Relaxed crystal structures

Li3CrO4Cl (P4/nmm), relaxed in r2SCAN:
{"group": "P4/nmm", "origin": 2, "cell": {"a": 6.711, "c": 4.782}, "sites": [["Li", "2c", 0.25, 0.25, 0.3453], ["Li", "4d", 0, 0, 0], ["Cr", "2b", 0.75, 0.25, 0.5], ["Cl", "2c", 0.25, 0.25, 0.8252], ["O", "8i", 0.25, 0.5548, 0.2924]]}

Li4V2O7 (C2/m), relaxed in r2SCAN:
{"group": "C2/m", "cell": {"a": 5.277, "b": 9.353, "c": 7.567, "beta": 110.93}, "sites": [["Li", "8j", 0.8899, 0.3399, 0.1357], ["V", "4i", 0.9468, 0, 0.2551], ["O", "4i", 0.2453, 0, 0.2243], ["O", "8j", 0.7667, 0.1479, 0.1526], ["O", "2c", 0, 0, 0.5]]}

Li6Mo2O9 (R-3m), relaxed in r2SCAN:
{"group": "R-3m", "cell": {"a": 6.52, "c": 18.398}, "sites": [["O", "3a", 0, 0, 0], ["Mo", "6c", 0, 0, 0.1046], ["O", "6c", 0, 0, 0.208], ["O", "18h", 0.1605, 0.8395, 0.1056], ["Li", "18h", 0.5005, 0.4995, 0.1121]]}

Li2TeO3 (P-1), relaxed in r2SCAN:
{"group": "P-1", "cell": {"a": 5.1, "b": 5.381, "c": 7.146, "alpha": 105.52, "beta": 84.48, "gamma": 118.19}, "sites": [["Te", "2i", 0.8196, 0.1195, 0.315], ["O", "2i", 0.1748, 0.0994, 0.2663], ["O", "2i", 0.8541, 0.3586, 0.1569], ["O", "2i", 0.5546, 0.761, 0.1576], ["Li", "2i", 0.1613, 0.7342, 0.1306], ["Li", "2i", 0.4762, 0.3655, 0.133]]}

Li2TlBO3 (P-1), relaxed in r2SCAN:
{"group": "P-1", "cell": {"a": 4.912, "b": 4.86, "c": 9.937, "alpha": 112.79, "beta": 76.37, "gamma": 118.94}, "sites": [["Tl", "2i", 0.3402, 0.0803, 0.3552], ["B", "2i", 0.9747, 0.2705, 0.1571], ["O", "2i", -0.0163, 0.0338, 0.1973], ["O", "2i", 0.6858, 0.2354, 0.1381], ["O", "2i", 0.2413, 0.5318, 0.1287], ["Li", "2i", 0.2769, 0.8792, 0.0724], ["Li", "2i", 0.6565, 0.603, 0.1219]]}

Li2TlBO3 (C2/m), relaxed in r2SCAN:
{"group": "C2/m", "cell": {"a": 4.927, "b": 8.832, "c": 10.301, "beta": 105.83}, "sites": [["Tl", "4i", 0.6289, 0, 0.3311], ["B", "4i", 0.9154, 0, 0.1318], ["O", "4i", 0.2059, 0, 0.1568], ["O", "8j", 0.7681, 0.1349, 0.1217], ["Li", "8j", 0.8685, 0.336, 0.0872]]}

RbLi2BO3 (R32), relaxed in r2SCAN:
{"group": "R32", "cell": {"a": 4.997, "c": 14.434}, "sites": [["B", "3a", 0, 0, 0], ["Rb", "3b", 0, 0, 0.5], ["O", "9d", 0.2773, 0, 0], ["Li", "6c", 0, 0, 0.3108]]}

LiClO2 (P42/ncm), relaxed in r2SCAN:
{"group": "P4_2/ncm", "origin": 2, "cell": {"a": 4.757, "c": 10.082}, "sites": [["Li", "4b", 0.75, 0.25, 0.75], ["Cl", "4e", 0.25, 0.25, 0.0681], ["O", "8i", 0.4423, 0.4423, 0.1583]]}
